Relaxed point defects in Sc2TaN3 (P63/mmc)

Each is one defect in a periodic cell, named by the atoms that it adds and removes. Nearby atoms may have rearranged, and its site needn't be the most stable one. Unless it was free, the lattice is the bulk crystal's, which may come from another functional.

O in place of one N atom (N53OSc36Ta18), relaxed in r2SCAN:
108
Lattice="-9.2868 0 0 4.6434 -8.0426 0 0 0 15.7417" pbc="T T T"
N -3.104 -5.376 0
N 0 -5.362 -0.001
N 3.104 -5.376 0
N -4.643 -2.681 0.001
N -1.54 -2.667 0
N 1.54 -2.667 0
N -6.207 0 0
N -3.079 0 0
O 0 0 0
Sc -1.547 -6.255 1.308
Sc 1.547 -6.255 1.308
Sc -4.643 -6.225 1.336
Sc -6.192 -3.575 1.306
Sc -3.095 -3.575 1.306
Sc 0 -3.576 1.308
Sc -7.713 -0.909 1.336
Sc -4.643 -0.893 1.306
Sc -1.574 -0.909 1.336
N -3.099 -7.151 2.608
N 3.099 -7.151 2.608
N 0 -7.149 2.614
N -4.643 -4.47 2.61
N -1.548 -4.468 2.614
N 1.548 -4.468 2.614
N -6.193 -1.786 2.61
N -3.094 -1.786 2.61
N 0 -1.783 2.608
Ta -1.547 -8.041 3.933
Ta 1.547 -8.041 3.933
Ta -3.094 -5.362 3.933
Ta 0 -5.362 3.932
Ta 3.094 -5.362 3.933
Ta -4.643 -2.681 3.93
Ta -1.547 -2.682 3.933
Ta 1.547 -2.682 3.933
Ta 0 0 3.934
N -3.096 -7.149 5.249
N 0 -7.149 5.25
N 3.096 -7.149 5.249
N -4.643 -4.467 5.249
N -1.548 -4.468 5.25
N 1.548 -4.468 5.25
N -6.19 -1.788 5.249
N -3.096 -1.788 5.249
N 0 -1.787 5.249
Sc -4.643 -6.255 6.564
Sc -1.548 -6.255 6.565
Sc 1.548 -6.255 6.565
Sc -6.191 -3.574 6.565
Sc -3.096 -3.574 6.565
Sc 0 -3.575 6.565
Sc -7.739 -0.894 6.564
Sc -4.643 -0.894 6.565
Sc -1.548 -0.894 6.564
N -3.096 -5.362 7.871
N 0 -5.362 7.871
N 3.096 -5.362 7.871
N -4.643 -2.681 7.87
N -1.548 -2.681 7.871
N 1.548 -2.681 7.871
N -6.191 0 7.871
N -3.096 0 7.871
N 0 0 7.871
Sc -3.095 -7.149 9.177
Sc 0 -7.149 9.177
Sc 3.095 -7.149 9.177
Sc -4.643 -4.468 9.177
Sc -1.548 -4.468 9.177
Sc 1.548 -4.468 9.177
Sc -6.191 -1.787 9.177
Sc -3.096 -1.787 9.177
Sc 0 -1.787 9.177
N -4.643 -6.256 10.492
N -1.547 -6.255 10.493
N 1.547 -6.255 10.493
N -6.191 -3.574 10.492
N -3.096 -3.574 10.492
N 0 -3.575 10.493
N -7.74 -0.893 10.492
N -4.643 -0.894 10.492
N -1.547 -0.893 10.492
Ta -6.19 -5.36 11.809
Ta -3.097 -5.36 11.809
Ta 0 -5.362 11.812
Ta -7.737 -2.681 11.809
Ta -4.643 -2.681 11.81
Ta -1.55 -2.681 11.809
Ta -6.19 -0.002 11.809
Ta -3.096 -0.002 11.809
Ta 0 0 11.808
N -4.643 -6.26 13.134
N -1.55 -6.256 13.131
N 1.55 -6.256 13.131
N -6.191 -3.574 13.127
N -3.096 -3.574 13.127
N 0 -3.572 13.131
N -7.743 -0.891 13.134
N -4.643 -0.894 13.127
N -1.544 -0.891 13.134
Sc -3.07 -7.134 14.406
Sc 0 -7.15 14.436
Sc 3.07 -7.134 14.406
Sc -4.643 -4.467 14.434
Sc -1.549 -4.468 14.436
Sc 1.549 -4.468 14.436
Sc -6.19 -1.788 14.434
Sc -3.097 -1.788 14.434
Sc 0 -1.817 14.406
